Relaxed structures: amorphous Ge36Sb27Te37

A learned potential made each cell by melting and quenching, and DFT then relaxed it at 0 K.

A cell of the glass, with its volume free (Ge35Sb26Te36), relaxed in r2SCAN+rVV10:
97
Lattice="14.3543 0 0 0 14.3543 0 0 0 14.3543" pbc="T T T"
Ge 12.58 5.834 0.047
Sb 13.647 13.554 0.071
Ge 8.904 4.072 0.414
Sb 10.735 13.407 0.419
Te 5.547 7.53 0.503
Te 7.257 14.151 0.748
Ge 5.407 3.508 0.845
Te 1.881 5.678 0.869
Te 1.298 9.445 0.914
Sb 2.987 12.538 1.156
Sb 10.388 2.011 1.303
Ge 9.283 7.977 1.29
Sb 1.739 0.755 1.512
Te 13.083 2.455 1.898
Sb 11.412 9.341 2.182
Ge 7.298 4.207 2.35
Sb 13.153 7.04 2.38
Te 7.457 11.245 2.364
Sb 7.227 6.989 2.726
Sb 5.206 13.633 2.704
Te 4.171 2.082 2.772
Sb 4.125 9.361 3.3
Sb 8.509 1.673 3.542
Te 0.028 11.589 3.643
Te 11.127 5.65 3.807
Sb 0.493 0.083 4.142
Sb 10.714 14.098 4.228
Ge 12.6 3.494 4.251
Te 0.881 3.647 4.551
Ge 2.012 10.125 4.732
Sb 3.596 6.956 4.9
Sb 8.201 10.215 4.897
Sb 0.785 7.876 5.211
Sb 6.353 5.018 5.493
Te 2.923 14.022 5.542
Ge 8.819 12.769 5.624
Ge 12.56 11.822 5.709
Te 6.597 14.218 5.722
Te 9.084 3.426 5.753
Te 11.753 9.141 5.823
Sb 5.518 10.59 5.834
Sb 11.628 1.779 6.109
Ge 2.458 11.674 6.687
Sb 4.791 3.036 6.858
Ge 4.965 8.198 6.877
Ge 0.749 3.837 7.161
Te 13.051 5.395 7.429
Ge 13.93 8.855 7.498
Ge 8.157 1.357 7.608
Te 0.033 11.592 7.814
Te 2.954 5.134 7.861
Sb 9.608 9.176 7.934
Te 9.496 6.256 8.021
Sb 6.532 6.294 8.098
Te 9.623 12.417 8.129
Ge 11.865 14.051 8.416
Ge 6.158 11.227 8.505
Te 0.39 1.78 8.848
Te 3.158 8.691 8.938
Ge 3.693 11.332 8.897
Te 6.584 3.052 9.044
Ge 7.032 13.559 8.96
Ge 0.028 6.834 9.247
Te 10.33 1.658 9.486
Te 4.346 0.4 9.708
Te 11.5 9.585 9.931
Ge 12.531 3.453 9.973
Ge 2.453 3.17 10.243
Te 6.924 9.357 10.256
Ge 10.449 5.415 10.451
Ge 12.259 7.173 10.545
Sb 2.387 12.724 10.818
Te 12.267 13.044 10.916
Te 0.621 4.971 11.267
Ge 4.493 8.562 11.386
Te 0.609 10.315 11.414
Te 4.686 5.691 11.474
Te 7.784 13.16 11.527
Ge 14.103 0.413 11.983
Te 8.898 6.985 12.049
Ge 5.442 0.034 12.071
Ge 10.255 0.35 12.089
Te 8.389 2.778 12.486
Te 12.283 2.357 12.554
Ge 13.053 7.593 12.83
Te 2.536 2.152 12.864
Sb 1.411 7.866 12.916
Te 10.112 11.008 12.945
Sb 4.272 12.135 12.947
Ge 6.759 5.627 13.282
Ge 6.262 1.759 13.661
Ge 3.581 4.419 13.728
Ge 14.062 10.981 13.809
Ge 14.267 3.982 13.924
Ge 12.065 9.587 13.955
Sb 7.776 9.762 14.228
Ge 10.151 6.114 14.267

A cell of the glass, with its volume free (Ge37Sb28Te38), relaxed in r2SCAN+rVV10:
103
Lattice="14.8293 0 0 0 14.8293 0 0 0 14.8293" pbc="T T T"
Te 13.191 0.883 0.099
Ge 6.635 5.501 0.116
Sb 0.363 3.041 0.158
Sb 11.295 3.045 0.171
Te 2.952 5.067 0.262
Te 9.172 6.211 0.407
Ge 2.57 10.809 0.464
Sb 6.774 10.764 0.546
Ge 13.606 10.225 1.314
Sb 4.193 12.663 1.556
Te 2.592 1.289 1.72
Te 12.386 7.938 1.815
Ge 6.921 0.197 1.945
Te 5.838 3.734 2.123
Te 8.917 2.012 2.224
Sb 1.497 13.559 2.385
Ge 14.758 4.469 2.54
Te 1.153 10.113 2.53
Te 12.235 12.142 2.535
Te 4.729 8.014 2.759
Sb 3.729 5.451 2.994
Sb 12.37 0.738 3.064
Te 12.252 3.646 3.103
Sb 8.382 13.077 3.204
Te 8.407 8.808 3.507
Ge 1.136 2.51 3.626
Sb 5.054 1.458 3.91
Ge 11.024 8.606 3.923
Ge 9.834 0.381 4.152
Te 4.687 11.78 4.473
Ge 11.994 10.755 4.731
Te 14.63 0.574 4.782
Ge 2.456 13.332 4.869
Te 0.522 5.977 5.303
Te 7.092 5.195 5.446
Sb 10.883 6.385 5.429
Sb 6.862 13.723 5.538
Te 2.835 2.887 5.58
Te 14.24 9.721 5.571
Sb 3.483 9.126 5.668
Ge 6.576 2.649 5.904
Ge 8.079 9.554 5.993
Ge 0.794 11.895 6.18
Ge 3.516 0.326 6.346
Te 8.787 1.235 6.481
Ge 8.572 11.919 6.609
Te 2.891 6.508 6.733
Ge 13.152 5.862 6.832
Ge 11.012 11.738 6.786
Te 12.639 3.254 6.955
Te 12.157 14.114 7.128
Sb 5.856 8.73 7.263
Sb 9.901 8.14 7.414
Sb 2.311 10.581 7.912
Sb 5.856 5.611 7.977
Ge 14.425 13.007 8.008
Sb 4.237 12.653 8.116
Sb 1.355 0.15 8.28
Te 5.501 2.677 8.291
Ge 11.818 9.943 8.478
Ge 8.268 6.654 8.996
Ge 5.849 10.778 9.016
Ge 8.06 11.8 9.007
Te 1.816 4.09 9.139
Te 9.348 4.222 9.216
Te 13.011 6.588 9.354
Ge 0.221 2.102 9.732
Sb 12.51 3.036 9.754
Ge 14.28 8.995 9.764
Sb 11.11 0.439 9.868
Te 7.517 14.158 10.015
Te 2.125 7.783 10.145
Ge 13.835 11.795 10.129
Sb 9.857 10.373 10.406
Sb 2.965 13.945 10.395
Ge 8.7 7.931 11.14
Te 5.155 6.218 11.193
Ge 1.397 11.835 11.192
Ge 5.197 10.205 11.273
Te 13.215 14.143 11.413
Ge 2.51 3.88 11.716
Ge 2.829 9.791 11.676
Ge 8.9 4.222 11.771
Sb 0.744 6.072 12
Ge 6.471 8.293 12.095
Te 1.118 1.627 12.168
Te 4.842 2.58 12.344
Te 13.479 8.678 12.382
Te 9.879 1.873 12.487
Ge 7.872 13.316 12.468
Ge 6.552 4.513 12.636
Sb 10.334 6.333 12.66
Sb 10.274 12.092 12.712
Ge 6.032 11.793 12.989
Te 13.177 4.691 13.621
Te 4.448 13.841 13.63
Ge 13.31 11.009 13.733
Te 0.851 12.337 13.795
Ge 3.089 8.846 13.938
Sb 6.884 0.528 14.024
Te 9.348 10.021 14.39
Sb 1.137 7.174 14.631
Sb 5.631 8.138 14.673

A cell of the glass, with its volume free (Ge35Sb26Te36), relaxed in r2SCAN+rVV10:
97
Lattice="14.3726 0 0 0 14.3726 0 0 0 14.3726" pbc="T T T"
Te 10.43 3.678 0.305
Ge 11.834 11.16 0.251
Ge 11.523 6.082 0.393
Ge 7.35 7.385 0.376
Sb 7.116 10.529 0.458
Ge 1.636 0.952 0.593
Ge 9.762 9.888 0.77
Sb 2.773 5.478 1.19
Sb 11.899 0.803 1.398
Ge 7.216 5.074 1.355
Ge 2.562 2.862 2.029
Te 2.958 9.535 2.118
Te 4.896 1.687 2.167
Te 13.947 8.323 2.276
Ge 4.098 12.066 2.283
Te 1.52 13.254 2.318
Te 13.457 3.884 2.428
Te 7.324 12.225 2.65
Te 12.196 12.498 2.558
Ge 11.641 7.142 2.681
Te 5.048 5.566 2.884
Ge 9.916 8.858 3.005
Te 7.533 7.914 3.138
Sb 9.06 1.174 3.386
Sb 8.947 4.145 3.387
Sb 0.981 5.921 3.489
Ge 11.553 4.968 3.893
Ge 9.776 12.582 3.95
Sb 13.492 1.12 4.337
Ge 2.131 10.084 4.53
Te 2.428 3.387 4.725
Ge 2.556 14.292 4.671
Te 6.665 0.958 4.983
Ge 9.973 10.244 5.041
Te 3.931 11.95 5.133
Sb 13.938 10.828 5.206
Sb 10.944 1.556 5.616
Te 2.777 7.87 5.764
Sb 13.25 7.375 5.981
Sb 7.482 10.783 5.983
Ge 0.167 2.913 6.14
Te 0.262 13.522 6.107
Sb 6.574 8.031 6.235
Sb 8.87 4.501 6.283
Ge 9.954 13.571 6.363
Sb 12.3 4.663 6.48
Te 6.036 4.528 6.571
Sb 10.951 8.78 7.133
Ge 8.878 7.021 7.2
Sb 7.89 0.506 7.478
Te 2.044 4.926 7.847
Te 3.737 1.526 7.905
Te 0.57 10.629 7.936
Sb 0.872 7.669 8.054
Ge 1.112 1.794 8.39
Te 11.953 1.836 8.729
Te 5.152 8.488 8.744
Sb 8.493 10.905 8.724
Te 10.837 12.625 8.664
Sb 9.232 2.669 9.057
Sb 4.512 12.022 9.106
Ge 6.975 13.06 9.249
Sb 6.386 4.141 9.344
Ge 12.546 10.107 9.392
Ge 8.143 6.253 9.478
Ge 3.822 0.071 10.122
Sb 0.486 3.887 10.098
Sb 4.01 5.684 10.117
Te 12.843 7.52 10.274
Te 1.214 14.285 10.54
Ge 1.722 11.618 10.566
Sb 7.154 8.401 10.728
Te 10.089 5.151 10.938
Ge 11.519 0.492 11.062
Te 2.062 8.188 11.36
Ge 9.153 1.25 11.502
Ge 7.066 14.277 11.459
Ge 5.213 11.072 11.601
Te 13.634 11.345 11.641
Te 9.741 11.089 11.734
Ge 5.061 1.464 11.857
Te 2.67 3.797 11.863
Te 13.064 2.237 12.368
Te 5.672 6.471 12.444
Ge 8.765 3.453 12.598
Ge 14.012 8.065 12.589
Ge 7.378 12.08 12.635
Ge 11.38 12.911 12.882
Te 3.017 11.918 13.017
Sb 4.156 8.97 13.095
Te 9.839 7.732 13.485
Te 13.868 5.66 13.601
Ge 13.831 0.199 13.868
Te 6.532 3.154 14.004
Sb 4.134 0.152 14.15
Ge 14.159 10.125 14.113
Te 9.601 14.34 14.272

A cell of the glass, with its volume free (Ge37Sb28Te38), relaxed in r2SCAN+rVV10:
103
Lattice="14.8762 0 0 0 14.8762 0 0 0 14.8762" pbc="T T T"
Ge 14.156 6.349 0.049
Ge 12.172 7.757 0.245
Ge 3.476 10.263 0.165
Ge 13.367 4.094 0.343
Ge 1.081 9.605 0.331
Sb 1.083 13.938 0.659
Ge 14.672 11.625 0.968
Ge 13.763 0.489 1.074
Sb 10.827 3.838 1.089
Ge 6.658 8.044 1.509
Sb 2.283 3.013 1.628
Sb 10.303 10.502 1.936
Te 7.422 5.589 2.04
Sb 0.61 7.544 2.01
Sb 5.377 1.782 2.067
Sb 14.435 2.779 2.374
Ge 2.897 5.583 2.518
Sb 7.877 11.834 2.645
Ge 4.647 13.241 2.649
Te 11.684 14.732 2.632
Ge 5.175 4.435 2.803
Te 3.88 10.56 2.843
Sb 12.547 7.577 3.017
Ge 2.3 14.079 3.052
Te 8.003 1.835 3.168
Ge 14.096 11.494 3.347
Ge 11.781 12.244 3.397
Sb 6.489 9.538 3.689
Te 9.967 8.526 3.921
Sb 3.141 1.57 3.972
Ge 0.469 13.273 4.512
Ge 13.711 9.461 4.693
Te 11.686 3.26 4.917
Sb 13.903 0.643 5.002
Sb 13.577 5.352 4.984
Sb 8.237 13.966 5.064
Te 1.13 8.251 5.283
Te 5.473 13.254 5.322
Ge 7.746 3.07 5.495
Te 5.311 4.079 5.518
Sb 9.588 5.067 5.577
Ge 11.357 12.258 5.843
Sb 4.973 7.087 6.34
Te 0.987 4.173 6.6
Te 8.984 11.756 6.738
Ge 5.012 0.76 6.788
Te 7.676 7.65 6.751
Te 11.817 14.683 6.754
Sb 1.238 1.343 6.932
Te 1.331 12.633 6.898
Te 4.24 9.968 7.13
Sb 13.047 10.598 7.111
Te 7.767 1.079 7.295
Ge 12.881 6.526 7.555
Te 11.202 8.623 7.735
Sb 1.452 9.686 7.691
Ge 10.703 5.307 8.028
Ge 13.828 13.305 8.756
Te 4.291 13.948 8.886
Te 3.798 3.18 8.967
Ge 4.656 6.893 9.021
Te 11.255 3.023 9.302
Te 14.636 1.152 9.415
Te 7.451 4.236 9.37
Ge 1.037 4.466 9.411
Sb 8.789 6.752 9.4
Te 2.081 7.037 9.444
Ge 5.07 9.298 9.62
Te 7.309 10.632 9.71
Ge 3.921 1.075 10.544
Te 13.711 6.259 10.537
Te 11.328 13.452 10.506
Sb 5.153 4.955 10.815
Ge 5.859 12.555 10.83
Te 0.339 12.393 10.968
Te 3.187 10.153 11.201
Te 7.751 14.391 11.249
Ge 12.312 4.242 11.411
Sb 1.577 0.439 11.681
Te 10.789 9.34 11.659
Sb 8.887 2.814 11.763
Ge 9.613 11.796 11.942
Sb 10.02 5.471 12.035
Ge 5.738 0.803 12.237
Ge 13.208 13.348 12.295
Te 1.394 3.124 12.668
Sb 0.353 9.252 12.672
Sb 0.849 6.469 12.775
Te 6.341 7.933 12.76
Ge 13.695 2.936 13.066
Ge 4.722 11.602 13.061
Ge 12.654 9.473 13.408
Te 6.562 2.938 13.501
Ge 12.882 0.681 13.616
Te 4.117 14.23 13.742
Te 10.381 1.613 14.191
Ge 12.815 11.786 14.162
Te 10.418 12.695 14.433
Sb 8.281 9.121 14.486
Te 3.455 5.862 14.735
Sb 9.935 6.333 14.746
Te 6.928 11.711 14.8
Ge 4.727 8.107 14.861

A cell of the glass, with its volume free (Ge35Sb26Te36), relaxed in r2SCAN+rVV10:
97
Lattice="14.2743 0 0 0 14.2743 0 0 0 14.2743" pbc="T T T"
Ge 2.489 3.824 0.056
Sb 9.851 14.048 0.121
Sb 14.116 2.706 0.238
Sb 2.477 11.817 0.18
Ge 3.962 14.101 0.302
Sb 11.147 2.74 0.561
Ge 5.661 6.063 0.847
Ge 0.092 12.942 0.797
Ge 6.321 13.676 0.805
Sb 7.93 1.498 1.42
Sb 2.024 8.392 1.485
Sb 12.251 9.146 1.509
Sb 13.653 5.351 1.793
Te 6.552 8.465 1.898
Te 3.062 5.673 1.969
Ge 0.112 0.753 2.198
Te 3.124 1.216 2.342
Te 9.665 6.901 2.32
Ge 13.004 11.575 2.272
Ge 11.881 1.077 2.544
Sb 10.677 12.955 2.666
Te 6.676 4.555 2.844
Sb 11.095 4.553 2.885
Te 6.32 12.274 3.004
Ge 14.164 8.023 3.077
Te 2.713 11.255 3.148
Te 9.443 10.282 3.957
Sb 4.538 8.181 4.07
Ge 0.337 11.568 4.176
Ge 7.97 0.139 4.299
Te 1.18 3.925 4.294
Ge 4.164 13.726 4.371
Ge 0.094 13.962 4.593
Ge 10.521 7.957 4.703
Ge 0.502 6.411 4.841
Te 5.823 1.584 4.929
Sb 11.584 2.195 4.989
Ge 6.143 6.037 4.975
Ge 14.195 9.468 5.409
Te 8.801 2.62 5.644
Te 6.002 10.115 5.598
Ge 10.521 11.636 5.973
Te 12.541 5.837 6.083
Te 8.525 6.621 6.093
Te 2.07 8.093 6.202
Sb 12.195 13.871 6.177
Te 1.801 0.79 6.261
Ge 3.828 3.278 6.716
Sb 13.935 3.313 6.696
Te 8.266 12.917 6.728
Ge 4.926 12.309 7.01
Ge 5.672 5.035 7.284
Ge 7.338 8.644 7.502
Te 2.5 11.291 7.482
Sb 10.648 9.448 7.696
Ge 8.923 1.038 7.833
Ge 13.308 9.972 7.798
Te 1.972 4.767 8.161
Te 5.122 7.392 8.422
Te 4.393 1.293 8.592
Te 10.905 4.04 8.576
Ge 1.615 13.587 8.728
Ge 11.295 1.392 8.799
Te 13.325 12.461 8.984
Ge 6.96 1.556 9.412
Sb 13.053 6.028 9.439
Sb 7.445 4.168 9.555
Te 0.469 8.574 9.578
Te 5.786 11.721 9.688
Te 9.804 11.224 9.88
Ge 7.541 9.698 9.957
Ge 3.478 10.195 10.013
Te 0.412 1.822 10.216
Ge 2.795 3.238 10.298
Te 10.687 7.357 10.34
Sb 5.348 5.359 11.214
Te 10.266 1.169 11.31
Te 2.415 12.42 11.407
Ge 11.334 9.681 11.539
Sb 14.046 10.878 11.452
Sb 9.546 3.908 11.662
Ge 6.895 0.744 11.803
Sb 13.456 4.443 11.928
Sb 4.17 1.109 12.228
Te 1.787 5.469 12.242
Te 3.886 8.528 12.454
Ge 7.467 9.194 12.496
Ge 0.975 0.694 12.551
Te 7.542 6.491 12.719
Sb 7.638 12.688 12.923
Te 12.994 13.389 12.865
Ge 7.71 2.628 13.259
Sb 5.161 3.551 13.458
Sb 14.219 8.534 13.636
Te 12.208 6.344 13.718
Te 9.815 9.605 13.705
Sb 5.439 10.15 14.063

A cell of the glass, with its volume free (Ge37Sb28Te38), relaxed in r2SCAN+rVV10:
103
Lattice="14.9082 0 0 0 14.9082 0 0 0 14.9082" pbc="T T T"
Sb 7.093 2.412 0.189
Ge 9.768 6.356 0.382
Te 0.978 0.769 0.475
Ge 14.042 6.652 0.578
Sb 8.037 14.339 0.557
Ge 8.96 11.72 0.718
Ge 5.448 13.582 0.866
Ge 11.811 7.631 1.023
Ge 5.529 11.135 1.199
Te 3.014 10.442 1.408
Te 11.605 12.029 1.442
Te 9.758 2.591 1.537
Te 5.873 7.004 1.79
Ge 3.447 3.987 2.038
Ge 5.78 3.151 2.4
Ge 9.311 4.988 2.366
Ge 2.984 6.598 2.425
Ge 1.991 0.246 2.783
Sb 7.611 10.425 2.781
Te 0.182 6.476 2.923
Ge 4.345 14.396 2.947
Sb 14.351 3.372 3.011
Ge 7.014 5.135 3.229
Te 12.957 0.73 3.385
Te 10.956 8.137 3.472
Te 14.811 11.544 3.579
Sb 7.978 14.648 3.87
Ge 5.762 1.249 3.957
Te 2.082 2.645 4.022
Ge 0.061 14.136 4.027
Ge 10.782 5.528 4.251
Sb 5.514 8.565 4.499
Sb 4.131 12.271 4.531
Ge 6.874 12.296 4.587
Te 2.826 7.972 4.874
Ge 12.959 4.599 5.014
Te 10.854 12.311 5.037
Sb 4.321 4.838 5.597
Ge 13.184 11.228 5.631
Sb 6.805 6.256 5.681
Ge 12.346 8.786 5.668
Sb 9.723 0.88 5.948
Sb 5.397 2.251 6.423
Ge 0.63 14.192 6.412
Te 13.775 6.705 6.461
Sb 3.309 14.201 6.543
Ge 7.992 2.885 6.622
Sb 9.675 5.014 6.654
Te 9.897 8.705 6.663
Sb 11.82 3.031 6.868
Ge 7.355 11.702 6.955
Te 0.088 1.633 7.36
Te 5.521 9.87 7.359
Sb 9.974 11.396 7.606
Sb 6.772 14.249 7.608
Te 1.349 10.489 7.682
Te 2.839 5.655 7.876
Sb 14.222 12.425 7.925
Te 9.415 14.529 8.515
Sb 3.441 12.432 8.835
Sb 12.835 4.361 9.226
Te 6.434 6.469 9.174
Te 7.783 2.921 9.28
Ge 1.942 1.4 9.362
Sb 10.889 6.506 9.359
Sb 4.499 4.441 9.815
Te 0.576 7.382 9.766
Te 5.192 14.823 9.878
Ge 5.827 8.949 10.142
Te 8.472 9.494 10.233
Te 1.343 13.769 10.216
Ge 8.569 5.26 10.316
Ge 0.839 9.996 10.388
Te 11.159 2.458 10.509
Te 12.709 10.198 11.019
Sb 13.074 0.578 11.327
Te 0.485 2.207 11.688
Ge 13.944 4.52 11.947
Te 3.068 10.66 11.878
Sb 10.798 12.156 11.901
Sb 5.929 12.742 11.863
Ge 0.867 6.235 12.061
Te 11.498 6.805 12.172
Te 3.452 5.609 12.251
Ge 9.123 8.28 12.483
Ge 4.677 8.643 12.585
Te 8.22 14.307 12.584
Te 7.64 4.499 12.818
Te 4.601 1.716 13.215
Ge 13.911 9.945 13.366
Sb 3.873 13.898 13.634
Sb 10.631 4.372 13.696
Ge 9.855 10.354 13.665
Ge 0.506 7.954 13.844
Te 6.479 10.341 13.825
Te 14.887 12.305 13.867
Ge 12.385 13.05 13.949
Te 12.112 0.711 13.978
Ge 7.574 7.034 14.081
Sb 2.415 3.035 14.556
Te 13.498 4.204 14.669
Sb 3.011 8.026 14.866
Ge 11.909 9.811 14.852
